Relaxed point defects in SnSe (Cmcm)

Each is one defect in a periodic cell, named by the atoms that it adds and removes. Nearby atoms may have rearranged, and its site needn't be the most stable one. Unless it was free, the lattice is the bulk crystal's, which may come from another functional.

F in place of one Se atom (FSe23Sn24, charge +1), loosely relaxed in r2SCAN+rVV10:
48
Lattice="0 11.7872 0 -6.3732 5.8936 8.4485 6.3732 5.8936 8.4485" pbc="T T T"
Sn 0.355 1.398 1.065
F 0.412 3.566 1.15
Sn 1.747 4.357 3.119
Sn -0.437 10.467 3.141
Se -1.974 13.74 3.102
Se 2.183 13.515 3.174
Se 0.087 7.814 3.258
Sn -3.79 13.17 5.209
Se -0.096 4.033 5.275
Sn -1.743 7.263 5.308
Sn 2.569 7.291 5.346
Se 2.041 9.967 5.325
Sn 0.393 13.14 5.348
Se -2.296 9.98 5.356
Sn -4.549 10.274 7.287
Se -4.21 7.636 7.409
Se 0.071 7.759 7.403
Sn -0.401 10.441 7.419
Sn 3.783 10.533 7.39
Se -2.064 13.644 7.398
Se 2.237 13.655 7.413
Sn -2.575 16.33 7.422
Sn 1.668 16.358 7.383
Se 4.415 7.86 7.468
Sn -1.723 7.248 9.511
Sn 2.576 7.268 9.495
Se -2.254 9.939 9.503
Se 2.001 9.957 9.496
Sn -3.858 13.096 9.496
Sn 0.427 13.14 9.494
Sn 4.732 13.171 9.5
Se -4.409 15.808 9.507
Se -0.126 15.822 9.493
Se 4.15 15.849 9.496
Sn -0.423 10.45 11.603
Sn 3.782 10.522 11.625
Se -2.072 13.632 11.621
Se 2.229 13.651 11.595
Sn -2.568 16.322 11.583
Sn 1.674 16.354 11.585
Se 0.083 19.553 11.613
Se 2.036 9.949 13.685
Se -2.292 9.963 13.653
Sn 0.384 13.141 13.655
Se -0.093 15.824 13.693
Sn -1.725 19.044 13.699
Se 0.091 19.599 15.775
Sn -0.452 22.255 15.823

F in place of one Se atom (FSe23Sn24, charge -1), loosely relaxed in r2SCAN+rVV10:
48
Lattice="0 11.7872 0 -6.3732 5.8936 8.4485 6.3732 5.8936 8.4485" pbc="T T T"
Sn 0.393 1.945 1.255
Sn 1.624 4.222 2.894
Sn -0.371 10.479 3.142
Se 0.057 7.764 3.177
Se -2.056 13.616 3.18
Se 2.336 13.369 3.327
Sn 2.539 7.045 5.165
Se -0.08 3.961 5.256
Sn -1.747 7.294 5.288
Se 1.982 9.779 5.258
Se -2.196 9.985 5.268
Sn -3.854 13.115 5.277
Sn 0.405 13.087 5.348
Sn 3.882 10.397 7.331
Sn 1.691 16.288 7.344
Se 4.314 7.645 7.353
Se 0.053 7.72 7.427
Sn -0.383 10.391 7.377
Sn -4.799 10.476 7.375
Se -2.061 13.589 7.405
Se 2.228 13.607 7.414
Sn -2.543 16.279 7.446
Se -4.191 7.83 7.458
F 6.044 10.208 8.408
Sn 2.555 7.208 9.479
Se 2.089 9.893 9.503
Sn -3.839 13.042 9.533
Sn 0.413 13.105 9.508
Sn 4.755 13.11 9.463
Se -4.34 15.744 9.536
Se -0.093 15.785 9.491
Se 4.145 15.808 9.513
Sn -1.74 7.274 9.553
Se -2.211 9.965 9.577
Se -2.036 13.608 11.617
Se 2.235 13.586 11.614
Sn 1.754 16.28 11.559
Sn 3.838 10.426 11.66
Sn -0.425 10.466 11.667
Sn -2.627 16.342 11.659
Se 0.088 19.562 11.651
Se 2.062 9.915 13.725
Se -0.089 15.829 13.651
Se -2.199 10.026 13.79
Sn 0.415 13.156 13.773
Sn -1.684 19.096 13.795
Se 0.138 19.686 15.87
Sn -0.449 22.43 15.946

F in place of one Se atom (FSe23Sn24, atomic moments summing to 0.5 μB), relaxed in r2SCAN+rVV10:
48
Lattice="0 11.7872 0 -6.3732 5.8936 8.4485 6.3732 5.8936 8.4485" pbc="T T T"
F -0.119 4.168 0.189
Sn 0.293 1.527 1.048
Se -2.011 13.706 3.144
Se 0.093 7.771 3.183
Sn -0.405 10.462 3.152
Se 2.211 13.378 3.204
Sn 1.88 4.248 3.29
Sn -3.81 13.131 5.234
Se -0.068 3.986 5.312
Sn 2.498 7.234 5.253
Sn -1.737 7.292 5.275
Se 2.046 9.905 5.311
Se -2.21 9.98 5.274
Sn 0.391 13.091 5.382
Se 0.073 7.732 7.409
Se 4.31 7.706 7.386
Se -4.219 7.766 7.405
Sn -4.799 10.438 7.384
Sn -0.398 10.408 7.392
Sn 3.953 10.414 7.395
Se -2.065 13.618 7.395
Se 2.247 13.645 7.411
Sn -2.568 16.307 7.426
Sn 1.674 16.338 7.419
Sn -1.756 7.254 9.508
Sn 2.522 7.271 9.521
Se -2.234 9.944 9.51
Se 2.072 9.964 9.499
Sn -3.866 13.052 9.498
Sn 0.442 13.106 9.496
Sn 4.774 13.089 9.466
Se -4.373 15.761 9.498
Se -0.112 15.781 9.505
Se 4.149 15.785 9.53
Sn -0.396 10.433 11.573
Se -2.067 13.615 11.615
Se 2.237 13.622 11.61
Sn -2.58 16.319 11.63
Sn 1.699 16.32 11.597
Se 0.07 19.531 11.615
Sn 3.816 10.507 11.652
Se -2.292 10.007 13.63
Se 2.043 9.926 13.697
Sn 0.405 13.109 13.686
Se -0.127 15.8 13.673
Sn -1.726 19.089 13.741
Se 0.098 19.642 15.812
Sn -0.413 22.366 16.024

F in place of one Se atom (FSe23Sn24, charge +1), loosely relaxed in HSE06:
48
Lattice="0 11.7872 0 -6.3732 5.8936 8.4485 6.3732 5.8936 8.4485" pbc="T T T"
Sn 0.357 1.413 1.066
F 0.424 3.562 1.172
Sn -0.438 10.465 3.134
Se -2.005 13.736 3.132
Sn 1.764 4.345 3.154
Se 2.194 13.498 3.181
Se 0.084 7.822 3.251
Sn -3.81 13.169 5.23
Se -0.099 4.02 5.275
Sn -1.73 7.267 5.311
Sn 2.551 7.295 5.326
Se -2.286 9.981 5.342
Se 2.024 9.959 5.319
Sn 0.399 13.134 5.35
Sn -4.512 10.276 7.235
Se -4.198 7.627 7.407
Se 0.078 7.771 7.405
Se 4.386 7.857 7.441
Sn -0.413 10.444 7.425
Sn 3.762 10.527 7.372
Se -2.059 13.657 7.394
Se 2.234 13.661 7.412
Sn -2.57 16.33 7.411
Sn 1.66 16.351 7.382
Sn -1.708 7.25 9.509
Sn 2.578 7.272 9.495
Se -2.246 9.933 9.505
Se 2.011 9.953 9.499
Sn -3.845 13.116 9.494
Sn 0.435 13.139 9.5
Sn 4.722 13.189 9.501
Se -4.403 15.807 9.507
Se -0.128 15.809 9.493
Se 4.142 15.848 9.496
Sn -0.434 10.451 11.596
Sn 3.754 10.516 11.644
Se -2.066 13.645 11.621
Se 2.234 13.656 11.601
Sn -2.562 16.322 11.589
Sn 1.665 16.347 11.583
Se 0.09 19.566 11.606
Se 2.02 9.935 13.691
Se -2.287 9.963 13.663
Sn 0.396 13.136 13.656
Se -0.087 15.814 13.698
Sn -1.71 19.051 13.698
Se 0.091 19.611 15.784
Sn -0.461 22.256 15.82

F in place of one Se atom (FSe23Sn24, charge -1), relaxed in HSE06:
48
Lattice="0 11.7872 0 -6.3732 5.8936 8.4485 6.3732 5.8936 8.4485" pbc="T T T"
Sn 0.41 1.906 1.246
Sn 1.634 4.22 2.916
Sn -0.374 10.481 3.141
Se 0.056 7.775 3.178
Se -2.052 13.621 3.177
Se 2.335 13.373 3.332
Sn 2.539 7.071 5.168
Se -0.087 3.946 5.254
Sn -1.74 7.292 5.292
Se 1.97 9.786 5.255
Se -2.197 9.972 5.265
Sn -3.855 13.129 5.282
Sn 0.425 13.077 5.355
Se 4.31 7.652 7.345
Sn 3.872 10.389 7.329
Sn 1.681 16.287 7.34
Se 0.061 7.726 7.426
Sn -0.409 10.386 7.382
Sn -4.813 10.471 7.364
Se -2.066 13.599 7.406
Se 2.23 13.619 7.415
Sn -2.539 16.279 7.436
Se -4.181 7.833 7.456
F 6.044 10.217 8.408
Sn 2.563 7.213 9.472
Se 2.083 9.89 9.511
Sn -3.833 13.054 9.541
Sn 0.427 13.108 9.512
Sn 4.753 13.123 9.466
Se -4.338 15.735 9.533
Se -0.096 15.776 9.493
Se 4.15 15.805 9.509
Sn -1.729 7.267 9.554
Se -2.221 9.946 9.569
Se -2.03 13.625 11.616
Se 2.231 13.606 11.617
Sn 1.734 16.288 11.559
Se 0.097 19.567 11.647
Sn 3.823 10.414 11.668
Sn -0.442 10.46 11.658
Sn -2.632 16.334 11.655
Se -0.094 15.82 13.645
Se 2.056 9.914 13.726
Se -2.189 10.027 13.801
Sn 0.437 13.155 13.782
Sn -1.682 19.102 13.785
Se 0.147 19.685 15.875
Sn -0.447 22.41 15.944

F in place of one Se atom (FSe23Sn24, atomic moments summing to 0.5 μB), loosely relaxed in HSE06:
48
Lattice="0 11.7872 0 -6.3732 5.8936 8.4485 6.3732 5.8936 8.4485" pbc="T T T"
F -0.115 4.187 0.184
Sn 0.317 1.508 1.036
Se -2.01 13.705 3.144
Se 0.093 7.781 3.18
Sn -0.409 10.457 3.161
Se 2.203 13.369 3.193
Sn 1.898 4.243 3.311
Sn -3.814 13.142 5.238
Se -0.069 3.978 5.31
Sn 2.509 7.233 5.266
Sn -1.725 7.286 5.275
Se 2.034 9.897 5.306
Se -2.217 9.961 5.275
Sn 0.4 13.088 5.378
Se 0.081 7.736 7.408
Se 4.311 7.709 7.385
Se -4.205 7.776 7.407
Sn -4.809 10.448 7.373
Sn -0.419 10.4 7.393
Sn 3.924 10.413 7.382
Se -2.062 13.621 7.397
Se 2.242 13.654 7.407
Sn -2.563 16.301 7.417
Sn 1.678 16.332 7.417
Sn -1.74 7.255 9.509
Sn 2.533 7.268 9.517
Se -2.236 9.935 9.511
Se 2.068 9.954 9.502
Sn -3.861 13.07 9.505
Sn 0.445 13.11 9.5
Sn 4.773 13.102 9.466
Se -4.378 15.767 9.49
Se -0.111 15.778 9.505
Se 4.15 15.781 9.533
Sn -0.411 10.43 11.575
Se -2.059 13.632 11.62
Se 2.233 13.635 11.607
Sn -2.586 16.316 11.625
Sn 1.69 16.319 11.597
Se 0.08 19.537 11.615
Sn 3.796 10.486 11.663
Se -2.284 10.009 13.648
Se 2.036 9.922 13.703
Sn 0.419 13.115 13.7
Se -0.13 15.794 13.664
Sn -1.728 19.092 13.73
Se 0.1 19.651 15.806
Sn -0.421 22.356 16.022

One Se vacancy (Se23Sn24), relaxed in r2SCAN+rVV10:
47
Lattice="0 11.7871 0 -6.3732 5.8935 8.4484 6.3732 5.8935 8.4484" pbc="T T T"
Sn 0.4 1.804 1.027
Sn 1.76 4.265 2.958
Sn -0.446 10.559 3.106
Se 0.128 7.86 3.168
Se 2.243 13.427 3.173
Se -2.035 13.64 3.151
Se -0.054 4.036 5.221
Sn -1.698 7.305 5.238
Se -2.227 10.009 5.247
Sn 2.53 7.181 5.261
Se 2.037 9.896 5.29
Sn -3.824 13.06 5.286
Sn 0.367 13.161 5.313
Se -4.105 7.57 7.349
Sn -0.401 10.449 7.326
Se 4.324 7.734 7.401
Se 0.071 7.778 7.38
Sn 3.784 10.446 7.356
Se -2.045 13.614 7.374
Se 2.22 13.61 7.394
Sn -2.537 16.321 7.395
Sn 1.689 16.303 7.365
Sn -4.691 10.171 7.696
Sn 2.553 7.205 9.503
Sn -1.712 7.273 9.492
Se 2.02 9.901 9.494
Se -2.237 9.977 9.491
Sn -3.834 13.114 9.5
Sn 0.412 13.123 9.492
Sn 4.795 13.14 9.484
Se -4.31 15.783 9.498
Se -0.104 15.799 9.496
Se 4.121 15.822 9.498
Sn 3.786 10.452 11.649
Se -2.048 13.61 11.632
Se 2.216 13.61 11.607
Sn -2.526 16.32 11.616
Se 0.066 19.57 11.615
Sn -0.395 10.456 11.667
Sn 1.686 16.301 11.651
Se 2.037 9.886 13.701
Se -2.238 10.027 13.726
Sn 0.37 13.165 13.68
Sn -1.695 19.104 13.747
Se -0.066 15.825 13.781
Se 0.121 19.669 15.818
Sn -0.451 22.379 15.915

One Se vacancy (Se23Sn24, charge +1, atomic moments summing to 0.5 μB), relaxed in r2SCAN+rVV10:
47
Lattice="0 11.7871 0 -6.3732 5.8935 8.4484 6.3732 5.8935 8.4484" pbc="T T T"
Sn 0.343 1.591 1.039
Sn -0.414 10.522 3.059
Se -2.008 13.736 3.142
Se 0.098 7.848 3.204
Se 2.197 13.418 3.181
Sn 1.92 4.288 3.326
Sn -3.791 13.13 5.224
Se -0.06 4.02 5.3
Sn -1.712 7.291 5.266
Sn 2.557 7.256 5.317
Se 2.022 9.932 5.299
Se -2.282 10.004 5.345
Sn 0.368 13.121 5.378
Sn -4.468 10.187 7.217
Se -4.171 7.535 7.355
Se 0.074 7.748 7.393
Se 4.356 7.838 7.41
Sn -0.377 10.426 7.428
Sn 3.768 10.532 7.36
Se -2.058 13.623 7.388
Se 2.239 13.635 7.407
Sn -2.567 16.316 7.415
Sn 1.673 16.345 7.422
Sn -1.733 7.251 9.496
Sn 2.573 7.269 9.494
Se -2.23 9.948 9.493
Se 2.011 9.961 9.498
Sn -3.851 13.039 9.492
Sn 0.435 13.12 9.492
Sn 4.776 13.134 9.492
Se -4.382 15.758 9.503
Se -0.125 15.79 9.496
Se 4.131 15.82 9.502
Sn -0.378 10.419 11.576
Se -2.068 13.618 11.616
Se 2.231 13.631 11.598
Sn -2.563 16.317 11.602
Sn 1.671 16.34 11.585
Se 0.074 19.529 11.609
Sn 3.771 10.538 11.655
Se -2.281 10.009 13.649
Sn 0.359 13.116 13.609
Se 2.022 9.914 13.7
Se -0.075 15.804 13.691
Sn -1.707 19.08 13.729
Se 0.096 19.642 15.804
Sn -0.405 22.323 15.97

One Se vacancy (Se23Sn24, charge +2), relaxed in HSE06:
47
Lattice="0 11.7871 0 -6.3732 5.8935 8.4484 6.3732 5.8935 8.4484" pbc="T T T"
Sn 0.594 0.836 1.031
Se 2.162 13.579 3.097
Se -1.953 13.778 3.108
Se 0.074 7.777 3.24
Sn -0.506 10.392 3.196
Sn 1.878 4.451 3.455
Sn -3.759 13.198 5.163
Se -0.079 4.027 5.327
Sn -1.693 7.201 5.325
Se 2.006 9.963 5.296
Sn 0.41 13.125 5.329
Sn 2.595 7.323 5.385
Se -2.305 9.918 5.357
Sn -4.5 10.351 7.084
Se -4.203 7.685 7.442
Se 0.101 7.786 7.397
Sn -0.415 10.456 7.446
Sn 3.707 10.533 7.375
Se 2.239 13.646 7.408
Se -2.051 13.679 7.381
Sn 1.676 16.347 7.447
Sn -2.564 16.353 7.394
Se 4.421 7.88 7.455
Sn 2.647 7.243 9.498
Sn -1.676 7.284 9.5
Se 1.983 9.917 9.5
Se -2.244 9.985 9.499
Sn -3.777 13.058 9.496
Sn 0.45 13.123 9.495
Sn 4.692 13.171 9.497
Se -0.135 15.799 9.495
Se 4.126 15.835 9.502
Se -4.401 15.896 9.501
Sn -0.416 10.454 11.558
Sn 3.702 10.536 11.642
Se 2.238 13.641 11.597
Se -2.058 13.674 11.625
Sn 1.676 16.341 11.55
Sn -2.562 16.351 11.609
Se 0.105 19.571 11.608
Se -2.309 9.916 13.631
Se 2.002 9.944 13.711
Sn 0.408 13.125 13.659
Se -0.088 15.816 13.666
Sn -1.683 18.99 13.673
Se 0.072 19.574 15.777
Sn -0.528 22.188 15.802

One Se vacancy (Se23Sn24, charge +1, atomic moments summing to 0.5 μB), relaxed in HSE06:
47
Lattice="0 11.7871 0 -6.3732 5.8935 8.4484 6.3732 5.8935 8.4484" pbc="T T T"
Sn 0.354 1.566 1.043
Sn -0.412 10.525 3.056
Se -2.009 13.738 3.144
Se 0.094 7.865 3.212
Se 2.193 13.423 3.175
Sn 1.927 4.293 3.346
Sn -3.796 13.137 5.226
Se -0.066 4.01 5.299
Sn -1.713 7.292 5.279
Sn 2.555 7.259 5.321
Se 2.017 9.923 5.3
Se -2.272 10.001 5.333
Sn 0.38 13.115 5.379
Sn -4.463 10.198 7.195
Sn 3.759 10.518 7.345
Se -4.177 7.542 7.366
Se 0.084 7.751 7.396
Se 4.355 7.838 7.41
Sn -0.394 10.421 7.432
Se -2.06 13.636 7.389
Se 2.242 13.645 7.411
Sn -2.569 16.314 7.41
Sn 1.67 16.339 7.417
Sn -1.723 7.251 9.499
Sn 2.577 7.27 9.497
Se -2.24 9.936 9.495
Se 2.02 9.953 9.497
Sn -3.852 13.05 9.496
Sn 0.441 13.121 9.495
Sn 4.78 13.147 9.493
Se -4.388 15.756 9.5
Se -0.128 15.786 9.495
Se 4.138 15.813 9.501
Sn -0.394 10.418 11.569
Se -2.069 13.632 11.616
Se 2.236 13.641 11.594
Sn -2.566 16.314 11.599
Sn 1.666 16.334 11.583
Se 0.086 19.535 11.607
Sn 3.759 10.521 11.665
Sn 0.373 13.111 13.612
Se 2.017 9.908 13.699
Se -2.271 10.008 13.658
Se -0.081 15.794 13.69
Sn -1.707 19.085 13.719
Se 0.093 19.657 15.795
Sn -0.406 22.324 15.964

One Se vacancy (Se23Sn24), relaxed in HSE06:
47
Lattice="0 11.7871 0 -6.3732 5.8935 8.4484 6.3732 5.8935 8.4484" pbc="T T T"
Sn 0.421 1.772 1.031
Sn 1.761 4.262 2.96
Sn -0.448 10.557 3.105
Se 0.131 7.867 3.166
Se 2.243 13.434 3.181
Se -2.031 13.65 3.152
Se -0.064 4.026 5.217
Sn -1.694 7.305 5.243
Se -2.219 9.997 5.237
Sn 2.532 7.197 5.263
Se 2.029 9.892 5.287
Sn -3.824 13.074 5.291
Sn 0.382 13.156 5.319
Se -4.108 7.581 7.342
Sn -0.416 10.443 7.327
Sn 3.771 10.434 7.34
Se 4.33 7.739 7.4
Se 0.076 7.78 7.386
Se -2.041 13.631 7.375
Se 2.223 13.624 7.397
Sn -2.536 16.32 7.39
Sn 1.677 16.302 7.365
Sn -4.695 10.173 7.707
Sn 2.56 7.215 9.503
Sn -1.716 7.274 9.492
Se 2.026 9.9 9.494
Se -2.238 9.968 9.488
Sn -3.83 13.126 9.5
Sn 0.421 13.125 9.495
Sn 4.799 13.151 9.484
Se -4.308 15.777 9.494
Se -0.113 15.792 9.495
Se 4.127 15.813 9.498
Se -2.047 13.624 11.63
Se 2.221 13.624 11.603
Sn -2.523 16.315 11.616
Se 0.073 19.572 11.608
Sn 3.773 10.443 11.661
Sn -0.41 10.45 11.663
Sn 1.67 16.299 11.653
Se 2.028 9.882 13.7
Se -2.234 10.019 13.733
Sn 0.387 13.165 13.677
Sn -1.69 19.105 13.746
Se -0.08 15.817 13.785
Se 0.125 19.675 15.817
Sn -0.457 22.372 15.911

One Sn vacancy (Se24Sn23), relaxed in r2SCAN+rVV10:
47
Lattice="0 11.7871 0 -6.3732 5.8935 8.4484 6.3732 5.8935 8.4484" pbc="T T T"
Se 0.14 3.593 1.269
Se 1.51 2.031 2.504
Se 0.082 7.833 3.105
Sn -0.4 10.508 3.108
Se -2.13 13.529 3.222
Sn 1.844 4.654 3.28
Sn 0.166 13.321 5.122
Se -2.209 10.025 5.222
Se -0.077 4.19 5.251
Sn 2.584 7.215 5.341
Sn -1.851 7.309 5.308
Se 2.002 9.877 5.286
Sn -3.951 13.083 5.267
Se -4.101 7.584 7.241
Sn -0.398 10.477 7.345
Se -2.062 13.607 7.313
Se 4.356 7.722 7.411
Se 0.037 7.784 7.393
Sn 3.775 10.405 7.36
Se 2.162 13.587 7.355
Sn -2.561 16.309 7.371
Sn 1.77 16.259 7.444
Sn -4.599 10.197 7.455
Sn 2.501 7.219 9.437
Sn -1.846 7.304 9.387
Se -2.233 10.001 9.428
Se -4.375 15.804 9.402
Se 4.156 15.886 9.449
Se 2.031 9.901 9.503
Sn -3.921 13.128 9.489
Sn 0.38 13.131 9.459
Sn 4.635 13.191 9.523
Se -0.14 15.815 9.471
Sn -0.36 10.383 11.602
Sn 3.884 10.351 11.63
Se -2.091 13.63 11.58
Se 2.227 13.644 11.551
Sn -2.598 16.296 11.573
Sn 1.65 16.328 11.615
Se 0.007 19.489 11.572
Se -2.234 9.91 13.677
Se 2.012 9.914 13.672
Sn 0.424 13.111 13.654
Se -0.129 15.78 13.689
Sn -1.716 19.001 13.745
Se 0.04 19.561 15.784
Sn -0.366 22.281 15.823

One Sn vacancy (Se24Sn23, charge +2), loosely relaxed in r2SCAN+rVV10:
47
Lattice="0 11.7871 0 -6.3732 5.8935 8.4484 6.3732 5.8935 8.4484" pbc="T T T"
Se 0.57 1.855 1.047
Se 2.054 13.48 2.984
Sn -0.371 10.509 3.103
Se -1.969 13.738 3.144
Se 0.078 7.823 3.213
Sn 1.948 4.405 3.425
Sn -3.779 13.148 5.167
Se -0.055 4.083 5.329
Sn -1.629 7.188 5.264
Se 2.011 9.922 5.314
Sn 2.58 7.258 5.375
Se -2.305 9.899 5.363
Sn 0.257 13.177 5.434
Sn -4.44 10.338 7.113
Se 0.094 7.769 7.396
Se 4.394 7.836 7.413
Sn -0.408 10.44 7.441
Sn 3.748 10.514 7.401
Se -2.06 13.627 7.36
Se 2.214 13.627 7.421
Sn -2.595 16.328 7.42
Sn 1.709 16.341 7.468
Se -4.307 7.631 7.567
Sn -1.654 7.236 9.502
Sn 2.654 7.213 9.498
Se 1.987 9.893 9.501
Se -2.222 9.951 9.507
Sn -3.821 12.992 9.501
Sn 0.428 13.119 9.501
Sn 4.69 13.19 9.502
Se -4.433 15.72 9.504
Se -0.135 15.802 9.497
Se 4.169 15.894 9.504
Sn 1.706 16.339 11.534
Sn -0.401 10.441 11.573
Sn 3.744 10.525 11.619
Se 2.207 13.626 11.594
Sn -2.602 16.334 11.605
Se 0.094 19.554 11.62
Se -2.065 13.63 11.653
Se -2.301 9.918 13.637
Sn 0.26 13.18 13.585
Se 2.01 9.914 13.697
Se -0.065 15.878 13.669
Sn -1.633 18.998 13.744
Se 0.071 19.606 15.806
Sn -0.336 22.296 15.946

One Sn vacancy (Se24Sn23, charge +1, atomic moments summing to 0.7 μB), loosely relaxed in r2SCAN+rVV10:
47
Lattice="0 11.7871 0 -6.3732 5.8935 8.4484 6.3732 5.8935 8.4484" pbc="T T T"
Se 0.558 1.964 1.204
Sn -0.318 10.547 3.082
Se 2.028 13.45 3.054
Se 0.069 7.868 3.184
Se -2.022 13.689 3.224
Sn 1.948 4.336 3.366
Sn -3.885 13.135 5.195
Se -0.056 4.102 5.321
Sn -1.788 7.322 5.313
Se 2.036 9.948 5.32
Se -2.269 10.054 5.323
Sn 2.576 7.284 5.423
Sn 0.192 13.202 5.422
Se -4.077 7.424 7.181
Sn -4.466 10.045 7.299
Se 0.065 7.764 7.398
Se 4.435 7.86 7.44
Sn -0.387 10.443 7.425
Sn 3.763 10.528 7.405
Se -2.11 13.558 7.391
Se 2.188 13.621 7.415
Sn -2.512 16.256 7.413
Sn 1.75 16.328 7.442
Sn -1.734 7.232 9.464
Sn 2.672 7.222 9.504
Se -2.247 9.926 9.475
Se 2.02 9.911 9.516
Sn -3.979 13.062 9.546
Sn 0.374 13.158 9.49
Sn 4.662 13.233 9.522
Se -4.398 15.785 9.463
Se -0.124 15.845 9.493
Se 4.2 15.952 9.486
Se 2.236 13.634 11.546
Sn -0.375 10.408 11.577
Sn 3.81 10.488 11.649
Se -2.125 13.579 11.601
Sn -2.507 16.279 11.635
Sn 1.709 16.337 11.599
Se 0.051 19.514 11.6
Se -2.288 9.982 13.64
Sn 0.368 13.127 13.589
Se 2.032 9.94 13.684
Se -0.092 15.814 13.653
Sn -1.703 19.063 13.743
Se 0.038 19.628 15.77
Sn -0.231 22.341 15.981

One Sn vacancy (Se24Sn23, charge -2), relaxed in HSE06:
47
Lattice="0 11.7871 0 -6.3732 5.8935 8.4484 6.3732 5.8935 8.4484" pbc="T T T"
Se -0.106 4.147 1.057
Sn 1.692 4.49 3.09
Se 0.118 7.762 3.143
Sn -0.364 10.445 3.082
Se -2.042 13.595 3.173
Se 2.284 13.618 3.241
Se -2.159 10.048 5.206
Sn 0.435 13.137 5.23
Se -0.099 4.014 5.25
Sn 2.547 7.224 5.277
Se 2.031 9.913 5.292
Sn -3.839 13.117 5.275
Sn -1.915 7.348 5.401
Se -4.09 7.717 7.31
Se 4.341 7.719 7.385
Se 0.032 7.757 7.403
Sn -0.388 10.428 7.368
Sn 3.866 10.393 7.405
Se 2.201 13.65 7.391
Se -2.053 13.667 7.395
Sn -2.544 16.325 7.369
Sn 1.707 16.312 7.366
Sn -4.681 10.373 7.472
Sn 2.602 7.204 9.491
Sn -1.835 7.295 9.496
Se 2.039 9.895 9.496
Se -2.221 9.967 9.495
Sn 4.811 13.008 9.502
Sn -3.965 13.2 9.497
Sn 0.387 13.16 9.495
Se -0.096 15.826 9.494
Se 4.166 15.81 9.488
Se -4.292 15.881 9.502
Sn -0.385 10.43 11.634
Sn 3.878 10.377 11.595
Se 2.203 13.648 11.607
Se -2.049 13.668 11.607
Sn -2.542 16.324 11.642
Sn 1.703 16.31 11.64
Se 0.03 19.544 11.597
Sn -1.922 19.141 13.587
Se 2.034 9.914 13.7
Se -0.097 15.796 13.742
Se -2.151 10.059 13.789
Sn 0.437 13.134 13.761
Se 0.119 19.534 15.86
Sn -0.343 22.216 15.911

One Sn vacancy (Se24Sn23, charge -1, atomic moments summing to 0.7 μB), relaxed in HSE06:
47
Lattice="0 11.7871 0 -6.3732 5.8935 8.4484 6.3732 5.8935 8.4484" pbc="T T T"
Se -0.12 4.097 1.056
Sn 1.642 4.496 3.084
Se 0.132 7.789 3.149
Sn -0.388 10.473 3.086
Se -2.026 13.616 3.157
Se 2.311 13.662 3.275
Se -2.181 10.022 5.197
Sn 0.485 13.122 5.239
Se -0.101 3.994 5.256
Sn 2.581 7.188 5.274
Se 2.016 9.863 5.298
Sn -3.806 13.08 5.275
Sn -1.85 7.331 5.391
Se -4.062 7.758 7.277
Se 4.355 7.739 7.397
Se 0.058 7.793 7.405
Sn 3.826 10.405 7.409
Sn -0.45 10.459 7.37
Se -2.055 13.667 7.397
Se 2.221 13.711 7.399
Sn -2.579 16.336 7.371
Sn 1.666 16.354 7.378
Sn -4.729 10.374 7.478
Sn 2.639 7.172 9.491
Sn -1.775 7.268 9.491
Se 2.023 9.84 9.498
Se -2.258 9.937 9.495
Sn 4.829 13.024 9.501
Sn 0.424 13.147 9.492
Sn -3.926 13.156 9.499
Se -4.311 15.829 9.503
Se -0.114 15.808 9.495
Se 4.164 15.814 9.488
Sn 3.836 10.392 11.596
Sn -0.442 10.461 11.632
Se -2.05 13.672 11.605
Se 2.224 13.709 11.595
Sn -2.578 16.338 11.642
Sn 1.658 16.352 11.631
Se 0.053 19.58 11.598
Sn -1.86 19.124 13.599
Se 2.019 9.863 13.698
Sn 0.493 13.115 13.749
Se -0.101 15.772 13.738
Se -2.171 10.032 13.795
Se 0.133 19.563 15.855
Sn -0.368 22.245 15.91

One Sn vacancy (Se24Sn23), relaxed in HSE06:
47
Lattice="0 11.7871 0 -6.3732 5.8935 8.4484 6.3732 5.8935 8.4484" pbc="T T T"
Se 0.152 3.589 1.284
Se 1.504 2.06 2.507
Se 0.087 7.82 3.103
Sn -0.396 10.487 3.109
Se -2.129 13.541 3.234
Sn 1.824 4.67 3.287
Sn 0.167 13.321 5.124
Se -2.202 10.02 5.213
Se -0.083 4.189 5.253
Sn 2.576 7.227 5.342
Sn -1.855 7.312 5.318
Se 2.008 9.873 5.286
Sn -3.944 13.093 5.268
Se -4.088 7.589 7.227
Sn 3.762 10.396 7.35
Sn -0.399 10.467 7.344
Se -2.058 13.621 7.315
Se 4.347 7.728 7.396
Se 0.042 7.784 7.395
Se 2.165 13.593 7.357
Sn -2.569 16.303 7.364
Sn 1.752 16.255 7.437
Sn -4.59 10.195 7.451
Sn 2.513 7.217 9.446
Sn -1.836 7.306 9.385
Se -2.233 9.993 9.417
Se -4.375 15.796 9.4
Se 2.032 9.889 9.502
Sn -3.912 13.141 9.492
Sn 0.39 13.133 9.457
Sn 4.633 13.197 9.519
Se -0.145 15.807 9.47
Se 4.158 15.878 9.454
Sn -0.385 10.382 11.599
Sn 3.868 10.353 11.635
Se -2.093 13.624 11.582
Se 2.227 13.651 11.552
Sn -2.581 16.278 11.578
Sn 1.643 16.322 11.614
Se 0.01 19.494 11.572
Se -2.242 9.909 13.673
Se 2.001 9.91 13.666
Sn 0.435 13.117 13.66
Se -0.136 15.778 13.687
Sn -1.702 19.014 13.753
Se 0.045 19.563 15.786
Sn -0.37 22.261 15.822
